Relaxed point defects in Ag8SF6 (R-3)

Each is one defect in a periodic cell, named by the atoms that it adds and removes. Nearby atoms may have rearranged, and its site needn't be the most stable one. Unless it was free, the lattice is the bulk crystal's, which may come from another functional.

One F vacancy (Ag32F23S4, charge +1), relaxed in r2SCAN:
59
Lattice="0 0 -9.8732 -9.1525 5.2842 -3.2911 9.1525 5.2842 -3.2911" pbc="T T T"
Ag -1.107 9.051 -15.206
F -2.277 7.978 -13.707
F 3.272 6.032 -13.516
S -0.172 5.302 -13.07
F -3.411 4.513 -12.565
F 1.042 8.4 -12.374
Ag -6.942 5.174 -11.945
Ag -0.979 7.148 -11.656
Ag 1.85 5.166 -11.646
Ag 5.366 6.144 -11.36
Ag -3.769 6.163 -11.197
Ag 2.801 8.118 -11.094
F 3.624 4.68 -10.39
F -2.326 2.482 -10.343
Ag -4.643 2.688 -10.215
F -5.622 4.772 -10.243
F -1.3 8.731 -10.144
Ag 4.585 2.683 -9.857
Ag -8.852 5.13 -9.916
Ag -0.396 5.002 -9.769
F 1.169 6.75 -9.566
S 4.689 7.658 -9.565
F 0.933 3.157 -9.537
F -2.552 5.377 -9.244
F 7.584 5.868 -8.654
Ag -0.752 1.523 -8.628
Ag -5.66 6.629 -8.518
Ag -2.823 7.733 -8.467
Ag 3.251 6.074 -8.35
Ag 5.897 4.529 -8.064
Ag 0.97 8.407 -8.109
Ag 2.403 2.803 -7.965
Ag -3.604 4.014 -7.889
F -1.266 3.263 -7.388
F -6.748 5.315 -7.141
F -1.111 7.36 -7.12
Ag -8.995 5.192 -6.953
S 4.549 2.876 -6.82
F 2.046 5.024 -6.82
Ag -0.26 5.261 -6.767
S 0.257 10.394 -6.84
Ag 4.604 7.893 -6.635
F -3.599 5.864 -6.115
F 5.692 6.003 -6.014
F 1.159 1.916 -5.9
F 2.388 8.048 -5.91
Ag -5.447 4.394 -5.279
Ag -2.116 2.825 -5.125
Ag 3.867 4.483 -5.096
Ag 7.424 5.554 -4.81
Ag 1.105 6.789 -4.658
Ag 0.553 3.503 -4.613
Ag -2.073 5.608 -4.629
F -5.831 6.199 -4.074
F 5.908 4.635 -2.977
Ag 4.569 2.699 -2.936
F 2.273 2.986 -2.94
Ag -1.276 3.337 -2.208
Ag 1.122 1.643 -1.646

One F vacancy (Ag32F23S4, charge -1), relaxed in r2SCAN:
59
Lattice="0 0 -9.8732 -9.1525 5.2842 -3.2911 9.1525 5.2842 -3.2911" pbc="T T T"
Ag -1.001 8.993 -15.187
F -2.299 7.839 -13.853
F 3.369 6.164 -13.544
Ag -4.526 7.905 -13.252
S -0.019 5.474 -12.963
F 5.879 4.609 -12.68
F -3.337 4.556 -12.471
F 1.214 8.59 -12.459
Ag -7.15 5.101 -11.922
Ag -0.827 7.387 -11.652
Ag 2.1 5.309 -11.639
Ag 5.426 6.248 -11.277
Ag -3.63 6.272 -11.167
Ag 2.803 8.268 -11.034
Ag -0.416 4.78 -10.419
F -5.591 4.897 -10.418
F -2.346 2.498 -10.236
F 3.76 4.717 -10.243
Ag -4.63 2.841 -10.109
F -1.065 8.98 -10.124
Ag -9.004 5.234 -9.833
F 1.079 6.764 -9.692
F 1.021 3.189 -9.476
S 4.673 7.825 -9.533
F -2.338 5.332 -9.282
F 7.028 5.458 -9.255
Ag -0.706 1.566 -8.653
Ag -2.559 7.643 -8.465
Ag -5.793 6.298 -8.353
Ag 3.162 6.258 -8.387
Ag 0.915 8.419 -8.202
Ag 2.596 2.773 -7.98
Ag 5.816 4.165 -7.953
Ag -3.514 4.134 -7.871
F -1.263 3.248 -7.322
F -0.959 7.193 -7.065
F 2.127 4.991 -6.932
F -7.198 5.301 -6.932
S 0.169 10.405 -6.916
S 4.56 2.7 -6.455
Ag -0.101 5.093 -6.469
Ag -4.407 7.874 -6.337
F 5.486 5.867 -6.15
F 1.286 1.934 -6.09
F -3.588 5.783 -6.006
F 2.482 8.057 -5.979
Ag -2.046 2.519 -5.17
Ag -5.607 4.487 -5.226
Ag 3.738 4.476 -5.024
Ag 7.13 5.394 -4.721
Ag 1.16 6.971 -4.593
Ag -2.013 5.442 -4.503
Ag 0.527 3.236 -4.32
F -6 6.286 -4.006
Ag -0.398 0.628 -3.73
Ag -4.446 2.662 -3.392
F 2.536 3.174 -2.97
Ag -1.556 2.847 -2.486
Ag 1.033 1.889 -1.683

One Ag vacancy (Ag31F24S4, charge -1), loosely relaxed in r2SCAN:
59
Lattice="0 0 -9.8732 -9.1525 5.2842 -3.2911 9.1525 5.2842 -3.2911" pbc="T T T"
Ag -1.183 9.276 -14.858
F -5.837 6.402 -13.689
F -2.268 7.707 -13.729
Ag 4.47 7.925 -13.38
S -8.987 5.306 -13.132
F 5.767 4.65 -12.59
F 1.068 8.444 -12.608
Ag -0.784 6.911 -11.945
Ag -1.225 3.672 -11.809
Ag 1.813 5.134 -11.845
Ag -3.756 6.17 -11.323
Ag 5.352 6.314 -11.203
Ag 2.646 8.104 -11.172
Ag -7.646 4.865 -11.021
F 3.464 4.789 -10.46
F -1.262 8.476 -10.483
F -2.353 2.551 -10.307
F -5.47 4.771 -10.243
Ag 4.702 2.889 -10.016
Ag -0.013 10.37 -10.037
Ag -0.094 5.259 -9.781
F 6.998 5.346 -9.578
F -2.334 5.504 -9.294
F 1.257 7.081 -9.278
F 0.935 3.273 -9.245
Ag -5.789 6.487 -8.478
Ag 3.426 6.198 -8.423
Ag -2.535 7.825 -8.405
Ag -0.787 1.662 -8.276
Ag 2.691 2.868 -8.022
Ag -3.521 4.146 -8.013
Ag 5.861 4.384 -7.966
Ag 0.873 8.731 -7.906
F -6.88 5.173 -7.12
F -1.372 3.386 -6.998
F 2.208 5.16 -6.935
F -0.985 7.377 -6.906
Ag -0.083 5.246 -6.846
S 4.655 2.724 -6.603
F 1.16 1.635 -6.437
Ag 4.567 7.849 -6.437
S -4.639 2.73 -6.325
F -3.68 5.873 -6.245
F 5.655 5.885 -5.914
F 2.368 8.229 -5.943
Ag -2.57 2.267 -5.137
Ag 3.749 4.421 -5.142
Ag -5.535 4.598 -5.005
Ag 0.871 3.231 -4.926
Ag -2.086 5.414 -4.82
Ag 1.028 6.915 -4.783
Ag 7.327 5.507 -4.567
F -0.908 1.926 -3.763
F 3.205 6.058 -3.817
S -0.045 5.088 -3.553
Ag 4.605 2.695 -3.085
F 2.308 2.875 -2.884
F -3.399 4.527 -2.865
Ag 1.095 1.721 -1.44

One interstitial F atom (Ag32F25S4, charge -1), loosely relaxed in r2SCAN:
61
Lattice="0 0 -9.8732 -9.1525 5.2842 -3.2911 9.1525 5.2842 -3.2911" pbc="T T T"
Ag -1.147 9.002 -14.993
F -2.369 7.767 -13.678
F 1.817 8.395 -13.525
Ag 4.264 7.867 -13.307
S -9.07 5.243 -13.12
S -0.041 5.602 -12.882
Ag -1.183 3.689 -11.87
Ag -7.011 4.952 -11.79
Ag 2.029 5.3 -11.653
F 0.244 9.416 -11.663
Ag -0.967 7.442 -11.488
Ag -3.471 6.083 -11.383
Ag 5.343 6.051 -11.39
Ag 2.306 8.363 -11.304
F -2.603 2.551 -10.645
F -5.248 4.839 -10.424
F 3.6 4.676 -10.26
S 4.354 7.836 -10.027
S -4.443 7.866 -10.009
Ag 4.551 2.661 -9.839
Ag -0.077 5.234 -9.838
F -1.377 8.714 -9.649
F 6.889 5.475 -9.504
F 1.241 7.039 -9.4
F -2.285 5.351 -9.328
F 0.883 3.244 -9.091
Ag -1.151 1.815 -8.781
Ag -5.686 6.407 -8.488
Ag 3.405 6.348 -8.348
Ag -2.802 7.475 -8.163
Ag -3.614 4.181 -8.053
Ag 0.695 8.748 -8.098
Ag 5.965 4.269 -7.961
Ag 2.571 2.705 -7.836
F -1.441 3.293 -7.177
Ag 0.008 5.012 -6.961
F 2.327 5.052 -6.926
F -6.716 5.379 -6.884
F -0.945 7.177 -6.895
Ag 0.043 0.362 -6.753
F 2.362 7.955 -6.422
Ag -4.754 7.763 -6.152
F -3.483 5.814 -6.124
F 5.57 5.797 -6.038
F 1.232 2.108 -5.801
Ag -2.831 2.458 -5.313
Ag 3.9 4.205 -5.118
Ag -5.331 4.337 -5.134
Ag 1.203 6.603 -4.977
Ag -1.748 5.584 -4.776
Ag 7.249 5.455 -4.664
Ag 0.699 3.76 -4.481
F -1.189 2.154 -3.917
F -5.83 6.103 -3.886
F 3.341 5.794 -3.762
Ag 0.095 0.315 -3.345
F -3.278 4.561 -3.091
Ag -4.477 2.602 -3.015
F 5.818 4.37 -2.863
F 2.184 2.978 -2.671
Ag 1.109 1.761 -1.222

F in place of one Ag atom (Ag31F25S4, charge -2), relaxed in r2SCAN:
60
Lattice="0 0 -9.8732 -9.1525 5.2842 -3.2911 9.1525 5.2842 -3.2911" pbc="T T T"
S 0.098 10.441 -16.326
Ag -1.366 9.712 -14.374
F -2.267 7.654 -13.833
F -5.829 6.367 -13.668
Ag 4.417 7.996 -13.585
F 1.545 8.102 -12.934
F 5.759 4.524 -12.653
F -0.143 10.18 -12.376
Ag -0.622 7.356 -11.964
Ag 1.897 5.095 -11.854
Ag -1.216 3.654 -11.724
Ag -3.667 6.251 -11.425
Ag 5.323 6.374 -11.421
Ag 2.85 8.099 -11.249
Ag -7.697 4.956 -10.87
F -5.424 4.839 -10.499
F 3.564 4.796 -10.532
F -2.414 2.448 -10.333
F -1.371 8.503 -10.248
Ag 4.734 2.864 -10.127
Ag -0.113 10.468 -10.084
Ag -0.077 5.448 -9.882
S -4.572 7.741 -9.642
F -2.316 5.423 -9.5
F 1.355 7.188 -9.477
F 6.257 5.308 -9.421
F 1.065 3.454 -9.341
Ag -6.095 6.28 -8.462
Ag 3.486 6.26 -8.518
Ag -0.597 1.788 -8.447
Ag -2.547 7.696 -8.261
Ag 2.823 2.892 -8.08
Ag -3.615 4.229 -8.149
Ag 0.935 8.783 -7.998
Ag 5.599 4.09 -7.793
F -1.455 3.409 -7.257
F -0.743 7.208 -7.122
Ag 0.049 5.061 -7.002
F 2.355 5.171 -7.022
F -6.923 5.004 -6.943
F 1.227 2.171 -6.453
S -4.52 2.792 -6.347
F -3.539 5.909 -6.312
F 2.428 8.082 -6.085
F 5.7 5.852 -6.017
Ag -2.422 2.289 -5.242
Ag 3.818 4.375 -5.161
Ag -5.4 4.617 -5.003
Ag -1.897 5.439 -4.919
Ag 1.163 6.653 -4.949
Ag 0.833 3.522 -4.782
Ag 7.307 5.438 -4.568
F 3.357 5.972 -3.812
F -0.898 2.092 -3.737
S -0.078 5.27 -3.313
Ag -4.473 2.582 -3.248
Ag 4.452 2.607 -3.098
F -3.295 4.567 -2.97
F 2.168 2.719 -2.822
Ag 1.031 1.52 -1.367

F in place of one Ag atom (Ag31F25S4, charge -1, atomic moments summing to 0.9 μB), relaxed in r2SCAN:
60
Lattice="0 0 -9.8732 -9.1525 5.2842 -3.2911 9.1525 5.2842 -3.2911" pbc="T T T"
S 0.069 10.458 -16.328
F -2.214 7.754 -13.82
F -5.907 6.326 -13.659
F 1.475 8.077 -12.92
F 5.768 4.548 -12.669
F -0.139 10.219 -12.439
Ag 1.925 5.031 -11.852
Ag -0.656 7.296 -11.948
Ag -1.194 3.65 -11.726
Ag -3.706 6.196 -11.366
Ag 5.211 6.338 -11.413
Ag 2.828 8.09 -11.273
Ag 7.743 4.536 -11.103
Ag -7.714 4.844 -10.921
F 3.552 4.709 -10.484
F -5.486 4.832 -10.428
F -2.325 2.419 -10.331
Ag -4.632 2.759 -10.258
F -1.39 8.53 -10.297
Ag 4.746 2.749 -10.117
Ag -0.11 10.482 -10.145
Ag -0.038 5.42 -9.864
S -4.553 7.782 -9.662
F -2.288 5.422 -9.465
F 1.322 7.211 -9.485
F 1.058 3.389 -9.406
F 6.27 5.334 -9.443
Ag -0.526 1.819 -8.45
Ag 3.455 6.279 -8.534
Ag -6.026 6.309 -8.435
Ag -2.532 7.7 -8.301
Ag 2.818 2.914 -8.089
Ag -3.558 4.253 -8.088
Ag 0.912 8.809 -8.012
Ag 5.587 4.119 -7.832
F -1.402 3.388 -7.228
F 2.313 5.172 -7.053
F -0.762 7.261 -7.122
F -6.923 4.999 -6.972
Ag -0.007 5.12 -6.943
Ag 4.63 7.863 -6.527
F 1.287 2.155 -6.429
S -4.529 2.787 -6.382
F -3.547 5.938 -6.232
F 2.38 8.087 -6.109
F 5.723 5.876 -6.041
Ag -2.455 2.311 -5.221
Ag 3.818 4.415 -5.181
Ag -5.41 4.604 -5.028
Ag 1.211 6.621 -4.925
Ag 0.839 3.512 -4.793
Ag -1.913 5.499 -4.84
Ag 7.302 5.399 -4.604
F 3.4 6.018 -3.816
F -0.901 2.106 -3.732
S -0.053 5.243 -3.308
Ag 4.477 2.652 -3.115
F -3.303 4.543 -2.918
F 2.181 2.663 -2.832
Ag 1.057 1.46 -1.399

S in place of one Ag atom (Ag31F24S5, charge +3), relaxed in r2SCAN:
60
Lattice="0 0 -9.8732 -9.1525 5.2842 -3.2911 9.1525 5.2842 -3.2911" pbc="T T T"
Ag -1.014 9.024 -15.018
F -2.2 7.852 -13.699
F 3.386 6.108 -13.594
F -5.92 5.953 -13.497
Ag -4.496 7.826 -13.317
F 5.998 4.665 -12.776
F 1.092 8.311 -12.673
F -3.281 4.485 -12.581
Ag -1.134 3.68 -11.762
Ag 1.961 5.05 -11.773
Ag -7.229 5.15 -11.766
Ag -0.762 7.008 -11.762
Ag 5.298 6.119 -11.277
Ag 2.66 8.038 -11.279
Ag -3.682 6.14 -11.192
F 3.586 4.587 -10.393
F -5.581 4.733 -10.407
F -1.291 8.593 -10.365
F -2.165 2.478 -10.228
Ag -0.034 10.494 -10.248
Ag -4.505 2.75 -10.015
Ag 0.022 5.163 -9.69
F 0.954 3.033 -9.451
F 1.286 7.067 -9.384
F 6.626 5.493 -9.348
F -2.225 5.506 -9.23
Ag 3.44 6.278 -8.482
Ag -2.586 7.787 -8.457
Ag -0.991 1.776 -8.393
Ag -5.735 6.339 -8.419
Ag 0.808 8.738 -8.117
Ag 2.628 2.882 -8.019
Ag 5.656 4.215 -7.978
Ag -3.469 4.33 -7.9
F -6.891 5.055 -7.083
F 2.192 5.128 -7.105
S 0.015 0.107 -7.025
F -1.342 3.521 -7
F -1.121 7.494 -6.841
S -0.008 10.53 -6.785
Ag -0.054 5.379 -6.699
S -4.586 2.672 -6.539
S 4.557 2.666 -6.537
F 5.519 5.954 -6.156
F 2.217 8.163 -6.171
F 1.329 1.816 -6.104
F -3.693 5.909 -5.939
Ag -5.492 4.445 -5.157
Ag 3.733 4.487 -5.156
Ag -2.579 2.437 -5.14
Ag 0.847 3.444 -4.76
Ag 7.172 5.493 -4.843
Ag 1.26 6.842 -4.693
Ag -2.013 5.453 -4.633
F -0.965 2.014 -3.704
S 0.025 5.232 -3.353
Ag -4.65 2.69 -3.151
Ag 4.691 2.748 -3.119
F 2.405 2.8 -2.881
Ag 1.18 1.596 -1.541

Ag in place of one S atom (Ag33F24S3, charge +1), loosely relaxed in r2SCAN:
60
Lattice="0 0 -9.8732 -9.1525 5.2842 -3.2911 9.1525 5.2842 -3.2911" pbc="T T T"
Ag -1.178 8.547 -15.065
F -2.469 7.589 -13.469
Ag 4.607 7.788 -13.31
S -0.007 5.286 -13.16
F -3.26 4.539 -12.69
F 1.043 8.695 -12.738
F 6.025 4.465 -12.486
Ag -1.148 3.608 -11.847
Ag 1.927 5.121 -11.724
Ag -6.785 5.294 -11.698
Ag -0.692 7.154 -11.739
Ag -3.704 6.176 -11.314
Ag 2.64 8.281 -11.307
Ag 5.385 6.085 -11.18
F -2.276 2.235 -10.558
F 3.534 4.701 -10.314
Ag 9.144 5.279 -10.286
F -1.078 8.747 -10.282
F -5.283 4.645 -10.132
Ag 4.453 2.655 -10.006
Ag 0.023 0.03 -9.875
S 4.57 7.926 -9.865
Ag -0.093 5.191 -9.743
F 1.322 6.959 -9.629
F 7.012 5.312 -9.468
F -2.311 5.433 -9.379
F 0.799 3.113 -9.182
Ag -2.562 7.738 -8.576
Ag -5.877 6.449 -8.452
Ag -1.234 2.049 -8.439
Ag 3.459 6.35 -8.44
Ag 5.884 4.129 -8.016
Ag -3.47 4.207 -8.015
Ag 1.177 8.513 -7.994
Ag 2.547 2.81 -7.901
F -0.839 7.41 -7.272
F 2.313 5.107 -7.086
F -7.002 5.262 -7
F -1.336 3.608 -6.806
Ag 0.101 5.362 -6.713
S 4.574 2.643 -6.599
Ag -4.426 7.89 -6.453
F 5.307 5.903 -6.298
F 1.076 1.829 -6.164
Ag -9.128 5.296 -6.17
F -3.567 5.831 -6.127
F 2.276 8.323 -5.898
Ag -5.432 4.469 -5.252
Ag -2.648 2.274 -5.142
Ag 3.708 4.379 -5.142
Ag 0.673 3.419 -4.711
Ag 6.821 5.25 -4.735
Ag -1.934 5.437 -4.736
Ag 1.132 6.962 -4.611
F -6.061 6.114 -3.964
F 3.241 6.019 -3.77
F -1.046 1.865 -3.716
Ag -4.61 2.75 -3.141
F 2.496 2.995 -3.035
Ag 1.193 2.074 -1.43
